Relaxed structures: Pm-3m Sr3BiN(110) on Pbcn CaNb2O6(010)

2 cells of Sr3BiN(110) on 1 of CaNb2O6(010), with [001] along [001]; the film is strained by +1.7% and −0.1% in the plane and −0.2% along its normal. The learned potential PET-MAD placed the film on the substrate, for up to three pairs of terminations. DFT then relaxed up to 6 Å on each side of the interface, with the rest of the substrate held and the rest of the film rigid, and the same atoms of each slab alone.

The interface (12 Bi, 14 Ca, 12 N, 28 Nb, 84 O and 36 Sr atoms), relaxed in r2SCAN+rVV10:
186
Lattice="5.2063 0 0 0 14.9812 0 0 0 56" pbc="T T F"
O 0.32 1.59 6.756
O 2.274 13.392 6.758
O 4.796 6.008 7.002
O 3.007 8.973 6.999
O 2.954 3.638 7.196
O 4.852 11.348 7.195
Nb 1.454 2.492 7.781
Ca 1.3 7.485 7.766
Nb 1.143 12.488 7.786
Ca 3.902 14.978 7.96
Nb 4.035 4.93 8.184
Nb 3.771 10.048 8.18
O 0.427 3.802 8.7
O 2.174 11.177 8.7
O 2.224 1.213 8.794
O 2.556 5.975 8.849
O 0.049 9.008 8.843
O 0.377 13.768 8.8
O 5.184 6.03 9.693
O 2.627 8.95 9.691
O 4.765 1.37 9.822
O 3.041 13.609 9.819
O 3.139 3.835 10.093
O 4.67 11.148 10.093
Nb 1.456 5.067 10.402
Nb 1.146 9.915 10.398
Ca 1.302 -0.001 10.603
Ca 3.904 7.488 10.919
Nb 4.148 2.488 11.076
Nb 3.663 12.495 11.075
O 0.608 3.67 11.433
O 1.998 11.311 11.43
O 2.091 6.205 11.617
O 0.514 8.775 11.614
O 2.679 1.481 11.784
O 5.131 13.501 11.785
O 0.059 1.481 12.561
O 2.544 13.5 12.561
O 4.716 6.162 12.713
O 3.093 8.819 12.713
O 3.25 3.636 12.962
O 4.56 11.345 12.962
Nb 1.562 2.472 13.245
Nb 1.041 12.509 13.245
Ca 1.302 7.491 13.458
Ca 3.905 0 13.752
Nb 4.165 5.018 13.965
Nb 3.644 9.963 13.965
O 0.647 3.854 14.248
O 1.956 11.127 14.248
O 2.113 1.329 14.498
O 0.49 13.652 14.498
O 2.663 6.01 14.65
O 5.147 8.972 14.65
O 0.059 6.01 15.429
O 2.544 8.972 15.429
O 4.716 1.329 15.581
O 3.093 13.652 15.581
O 3.25 3.854 15.83
O 4.56 11.127 15.83
Nb 1.562 5.018 16.114
Nb 1.041 9.963 16.114
Ca 1.302 0 16.327
Ca 3.905 7.491 16.62
Nb 4.165 2.472 16.833
Nb 3.644 12.509 16.833
O 0.647 3.636 17.116
O 1.956 11.345 17.116
O 2.113 6.162 17.366
O 0.49 8.819 17.366
O 2.663 1.481 17.518
O 5.147 13.5 17.518
O 0.059 1.481 18.297
O 2.544 13.5 18.297
O 4.716 6.162 18.449
O 3.093 8.819 18.449
O 3.25 3.636 18.699
O 4.56 11.345 18.699
Nb 1.562 2.472 18.982
Nb 1.041 12.509 18.982
Ca 1.302 7.491 19.195
Ca 3.905 0 19.488
Nb 4.165 5.018 19.702
Nb 3.644 9.963 19.702
O 0.647 3.854 19.985
O 1.956 11.127 19.985
O 2.113 1.329 20.234
O 0.49 13.652 20.234
O 2.663 6.01 20.386
O 5.147 8.972 20.386
O 4.766 1.293 21.248
O 0.031 6.001 21.209
O 2.568 8.987 21.205
O 3.109 13.643 21.304
O 3.193 3.806 21.506
O 4.586 11.164 21.531
Nb 1.585 5.038 21.848
Nb 1.032 9.977 21.832
Ca 1.298 14.917 22.033
Nb 4.193 2.454 22.468
Ca 3.898 7.493 22.47
Nb 3.655 12.521 22.576
O 0.565 3.671 22.855
O 1.991 11.338 22.853
O 0.505 8.81 23.09
O 2.685 1.387 23.165
O 2.113 6.146 23.161
O 5.12 13.551 23.317
O 0.034 1.436 24.005
O 2.524 13.547 24.024
O 3.205 3.618 24.213
O 4.683 11.251 24.269
O 4.727 6.313 24.446
O 3.161 8.682 24.538
Nb 1.642 2.346 24.566
Nb 1.07 12.421 24.702
Ca 1.219 7.675 24.963
Ca 3.98 14.889 25.115
Nb 4.331 4.735 25.242
Nb 3.87 10.016 25.519
O 0.716 3.775 25.65
O 2.34 11.353 25.721
O 2.284 1.39 25.92
O 0.234 13.247 26.082
O 0.249 9.385 26.155
O 3.475 5.037 26.789
Sr 1.603 3.479 27.931
Sr 1.248 11.162 27.899
Sr 3.982 5.806 29.109
Bi 3.805 9.554 29.231
Sr 4.008 13.44 29.23
N 1.355 5.488 29.446
N 1.38 13.054 29.513
Bi 4.103 1.996 29.56
Sr 1.339 7.633 30.89
Sr 1.425 0.189 30.998
Sr 1.371 3.935 31.331
Sr 1.39 11.455 31.334
Sr 3.995 1.894 33.01
Bi 3.976 5.752 33.034
N 1.355 9.408 32.992
Sr 3.966 9.372 32.982
N 1.395 1.926 33.097
Bi 3.982 13.173 33.061
Sr 1.376 0.047 34.835
Sr 1.376 3.793 34.835
Sr 1.376 7.538 34.835
Sr 1.376 11.283 34.835
Bi 3.979 1.92 36.672
N 1.376 5.665 36.672
Sr 3.979 5.665 36.672
Bi 3.979 9.411 36.672
N 1.376 13.156 36.672
Sr 3.979 13.156 36.672
Sr 1.376 0.047 38.51
Sr 1.376 3.793 38.51
Sr 1.376 7.538 38.51
Sr 1.376 11.283 38.51
N 1.376 1.92 40.347
Sr 3.979 1.92 40.347
Bi 3.979 5.665 40.347
N 1.376 9.411 40.347
Sr 3.979 9.411 40.347
Bi 3.979 13.156 40.347
Sr 1.376 0.047 42.184
Sr 1.376 3.793 42.184
Sr 1.376 7.538 42.184
Sr 1.376 11.283 42.184
Bi 3.979 1.92 44.022
N 1.376 5.665 44.022
Sr 3.979 5.665 44.022
Bi 3.979 9.411 44.022
N 1.376 13.156 44.022
Sr 3.979 13.156 44.022
Sr 1.377 0.177 45.689
Sr 1.377 7.668 45.689
Sr 1.379 3.943 46.051
Sr 1.379 11.434 46.051
Bi 3.982 5.783 47.565
Bi 3.982 13.273 47.565
N 1.374 1.691 47.695
Sr 3.982 2.126 47.739
N 1.374 9.182 47.695
Sr 3.982 9.617 47.739
Sr 1.377 7.311 49.095
Sr 1.377 14.802 49.095

The strained slab of Pm-3m Sr3BiN(110) alone (12 Bi, 12 N and 36 Sr atoms), relaxed in r2SCAN+rVV10:
60
Lattice="5.2063 0 0 0 14.9812 0 0 0 34.56" pbc="T T F"
Sr 1.329 2.894 6.704
Sr 1.329 10.385 6.704
N 1.329 4.792 8.113
Sr 3.932 5.233 8.084
N 1.329 12.283 8.112
Sr 3.933 12.724 8.084
Bi 3.933 1.435 8.224
Bi 3.933 8.925 8.223
Sr 1.329 7.071 9.749
Sr 1.329 14.561 9.75
Sr 1.329 3.305 10.114
Sr 1.329 10.796 10.113
N 1.329 1.276 11.767
Sr 3.932 1.253 11.782
Bi 3.932 5.106 11.768
Sr 3.932 8.743 11.782
N 1.329 8.766 11.766
Bi 3.932 12.597 11.768
Sr 1.329 3.151 13.595
Sr 1.329 6.896 13.595
Sr 1.329 10.642 13.595
Sr 1.329 14.387 13.595
Bi 3.932 1.278 15.432
N 1.329 5.024 15.432
Sr 3.932 5.024 15.432
Bi 3.932 8.769 15.432
N 1.329 12.514 15.432
Sr 3.932 12.514 15.432
Sr 1.329 3.151 17.27
Sr 1.329 6.896 17.27
Sr 1.329 10.642 17.27
Sr 1.329 14.387 17.27
N 1.329 1.278 19.107
Sr 3.932 1.278 19.107
Bi 3.932 5.024 19.107
N 1.329 8.769 19.107
Sr 3.932 8.769 19.107
Bi 3.932 12.514 19.107
Sr 1.329 3.151 20.945
Sr 1.329 6.896 20.945
Sr 1.329 10.642 20.945
Sr 1.329 14.387 20.945
Bi 3.932 1.278 22.782
N 1.329 5.024 22.782
Sr 3.932 5.024 22.782
Bi 3.932 8.769 22.782
N 1.329 12.514 22.782
Sr 3.932 12.514 22.782
Sr 1.33 7.026 24.449
Sr 1.33 14.517 24.449
Sr 1.332 3.301 24.811
Sr 1.332 10.792 24.811
Bi 3.936 5.141 26.326
Bi 3.936 12.632 26.326
N 1.327 1.049 26.455
Sr 3.935 1.485 26.499
N 1.327 8.54 26.455
Sr 3.935 8.975 26.499
Sr 1.33 6.67 27.855
Sr 1.33 14.16 27.855
